Relaxed structures: Fm-3m PbF2(110) on Fm-3m SnF3(100)

3 cells of PbF2(110) on 2 of SnF3(100), with [001] along [011]; the film is strained by +4.2% and −1.8% in the plane and −1.2% along its normal. The learned potential PET-MAD placed the film on the substrate, for up to three pairs of terminations. DFT then relaxed up to 6 Å on each side of the interface, with the rest of the substrate held and the rest of the film rigid, and the same atoms of each slab alone.

The interface (114 F, 27 Pb and 20 Sn atoms), relaxed in r2SCAN+rVV10:
161
Lattice="6.1395 0 0 0 12.279 0 0 0 51.2" pbc="T T F"
F 6.086 0.199 6.535
F 6.086 6.338 6.535
Sn 3.082 2.627 8.218
F 1.417 4.397 8.155
F 4.707 4.386 8.191
Sn 3.082 8.767 8.218
F 1.417 10.536 8.155
F 4.707 10.525 8.191
Sn 6.131 5.793 8.364
Sn 6.131 11.933 8.364
F 1.4 1.028 8.827
F 1.4 7.168 8.827
F 4.718 1.019 8.865
F 4.718 7.159 8.865
F 0.011 5.295 10.286
F 0.011 11.434 10.286
F 3.069 3.047 10.361
F 3.069 9.187 10.361
Sn 0 0 12.39
F 1.667 1.667 12.39
F 4.472 1.667 12.39
Sn 3.07 3.07 12.39
F 1.667 4.472 12.39
F 4.472 4.472 12.39
Sn 0 6.139 12.39
F 1.667 7.807 12.39
F 4.472 7.807 12.39
Sn 3.07 9.209 12.39
F 1.667 10.612 12.39
F 4.472 10.612 12.39
F 3.07 3.07 14.373
F 3.07 9.209 14.373
F 0 0 14.748
F 0 6.139 14.748
Sn 0 0 16.731
F 1.402 1.402 16.731
F 4.737 1.402 16.731
Sn 3.07 3.07 16.731
F 1.402 4.737 16.731
F 4.737 4.737 16.731
Sn 0 6.139 16.731
F 1.402 7.542 16.731
F 4.737 7.542 16.731
Sn 3.07 9.209 16.731
F 1.402 10.877 16.731
F 4.737 10.877 16.731
F 0 0 18.715
F 0 6.139 18.715
F 3.07 3.07 19.09
F 3.07 9.209 19.09
Sn 0 0 21.073
F 1.667 1.667 21.073
F 4.472 1.667 21.073
Sn 3.07 3.07 21.073
F 1.667 4.472 21.073
F 4.472 4.472 21.073
Sn 0 6.139 21.073
F 1.667 7.807 21.073
F 4.472 7.807 21.073
Sn 3.07 9.209 21.073
F 1.667 10.612 21.073
F 4.472 10.612 21.073
F 2.979 3.055 23.029
F 3.219 9.237 23.044
F 5.197 0.295 23.364
F 5.287 5.796 23.384
F 1.292 7.315 24.154
F 1.242 11.145 24.312
F 0.957 1.636 24.897
F 1.012 4.594 25.121
Sn 6.06 6.311 25.099
Sn 5.977 12.229 25.115
F 4.714 7.843 25.273
Sn 2.893 9.223 25.334
F 4.689 10.676 25.392
Sn 2.499 3.039 25.453
F 4.616 1.019 26.046
F 4.742 5.275 26.116
F 0.717 6.93 26.784
F 0.646 11.853 26.875
F 1.872 2.639 27.42
F 3.239 9.314 27.556
Pb 4.494 3.321 28.134
F 3.048 5.209 28.242
Pb 4.68 7.178 28.29
Pb 4.704 11.354 28.317
F 5.846 9.369 28.483
F 5.723 5.037 28.971
F 5.327 1.33 29.268
F 3.367 3.261 30.119
Pb 1.422 1.185 30.166
Pb 1.669 5.257 30.21
F 0.086 7.325 30.212
F 3.275 7.389 30.187
Pb 1.518 9.318 30.159
F 3.258 11.245 30.17
F 0.106 11.321 30.176
F 0.579 3.21 30.749
F 0.18 1.027 32.173
F 3.073 1.108 32.211
F 0.171 9.366 32.169
Pb 4.706 3.212 32.255
F 3.21 5.24 32.295
F 6.111 5.297 32.349
Pb 4.689 7.307 32.296
F 3.087 9.384 32.292
Pb 4.603 11.398 32.273
Pb 1.607 1.154 34.32
F 0.066 3.201 34.319
F 3.144 3.201 34.319
Pb 1.607 5.247 34.32
F 0.066 7.294 34.319
F 3.144 7.294 34.319
Pb 1.607 9.34 34.32
F 0.066 11.387 34.319
F 3.144 11.387 34.319
F 0.075 1.155 36.377
F 3.136 1.154 36.377
Pb 4.676 3.201 36.378
F 0.075 5.248 36.377
F 3.136 5.248 36.377
Pb 4.676 7.294 36.378
F 0.075 9.341 36.377
F 3.136 9.341 36.377
Pb 4.676 11.387 36.378
Pb 1.607 1.154 38.436
F 0.066 3.201 38.435
F 3.144 3.201 38.435
Pb 1.607 5.247 38.436
F 0.066 7.294 38.435
F 3.144 7.294 38.435
Pb 1.607 9.34 38.436
F 0.066 11.387 38.435
F 3.144 11.387 38.435
F 0.064 1.163 40.497
F 3.151 1.151 40.489
Pb 4.675 3.203 40.467
F 3.151 5.244 40.489
F 0.064 5.255 40.497
Pb 4.675 7.296 40.467
F 0.064 9.349 40.497
F 3.151 9.337 40.489
Pb 4.675 11.389 40.467
F 3.226 3.203 42.645
F 6.126 3.201 42.644
F 3.226 7.296 42.645
F 6.126 7.295 42.644
F 3.226 11.389 42.645
F 6.126 11.388 42.644
Pb 1.608 1.155 42.699
Pb 1.608 5.248 42.699
Pb 1.608 9.341 42.699
F 3.232 1.163 44.501
F 6.121 1.157 44.493
Pb 4.68 3.188 44.53
F 6.121 5.25 44.493
F 3.232 5.256 44.501
Pb 4.68 7.281 44.53
F 3.232 9.349 44.501
F 6.121 9.343 44.493
Pb 4.68 11.374 44.53

The strained slab of Fm-3m PbF2(110) alone (54 F and 27 Pb atoms), relaxed in r2SCAN+rVV10:
81
Lattice="6.1395 0 0 0 12.279 0 0 0 30.24" pbc="T T F"
F 3.199 1.165 7.035
F 6.075 1.167 7.036
Pb 4.636 3.206 7.008
F 3.198 5.261 7.036
F 6.075 5.257 7.033
Pb 4.638 7.298 7.008
F 3.2 9.355 7.04
F 6.077 9.352 7.034
Pb 4.64 11.391 7.004
Pb 1.566 1.167 8.821
Pb 1.566 5.259 8.819
Pb 1.568 9.35 8.82
F 3.188 3.215 8.871
F 6.084 3.21 8.871
F 3.188 7.307 8.87
F 6.087 7.305 8.871
F 3.189 11.402 8.866
F 6.087 11.395 8.869
F 0.027 1.178 11.013
F 3.107 1.164 11.01
Pb 4.638 3.22 11.04
F 0.025 5.272 11.004
F 3.111 5.261 11.008
Pb 4.64 7.312 11.037
F 3.113 9.35 11.012
F 0.026 9.364 11.005
Pb 4.638 11.403 11.038
Pb 1.568 1.169 13.061
F 0.027 3.216 13.06
F 3.105 3.216 13.059
Pb 1.568 5.262 13.061
F 0.027 7.309 13.06
F 3.105 7.309 13.059
Pb 1.568 9.355 13.061
F 0.027 11.402 13.06
F 3.105 11.402 13.059
F 0.035 1.17 15.117
F 3.097 1.169 15.118
Pb 4.637 3.216 15.119
F 0.035 5.263 15.117
F 3.097 5.263 15.118
Pb 4.637 7.309 15.119
F 0.035 9.356 15.117
F 3.097 9.356 15.118
Pb 4.637 11.402 15.119
Pb 1.568 1.169 17.177
F 0.027 3.216 17.175
F 3.105 3.216 17.175
Pb 1.568 5.262 17.177
F 0.027 7.309 17.175
F 3.105 7.309 17.175
Pb 1.568 9.355 17.177
F 0.027 11.402 17.175
F 3.105 11.402 17.175
F 0.025 1.177 19.237
F 3.112 1.165 19.229
Pb 4.636 3.218 19.208
F 0.025 5.271 19.237
F 3.112 5.259 19.229
Pb 4.636 7.311 19.208
F 0.025 9.364 19.237
F 3.112 9.351 19.229
Pb 4.636 11.404 19.208
Pb 1.569 1.17 21.439
F 3.187 3.218 21.386
F 6.087 3.216 21.385
Pb 1.569 5.263 21.439
F 3.187 7.311 21.386
F 6.087 7.309 21.385
Pb 1.569 9.356 21.439
F 3.187 11.404 21.386
F 6.087 11.402 21.385
F 3.193 1.178 23.242
F 6.082 1.172 23.234
F 3.193 5.271 23.242
F 6.082 5.265 23.234
F 3.193 9.364 23.242
F 6.082 9.358 23.234
Pb 4.641 3.203 23.271
Pb 4.641 7.296 23.271
Pb 4.641 11.389 23.271
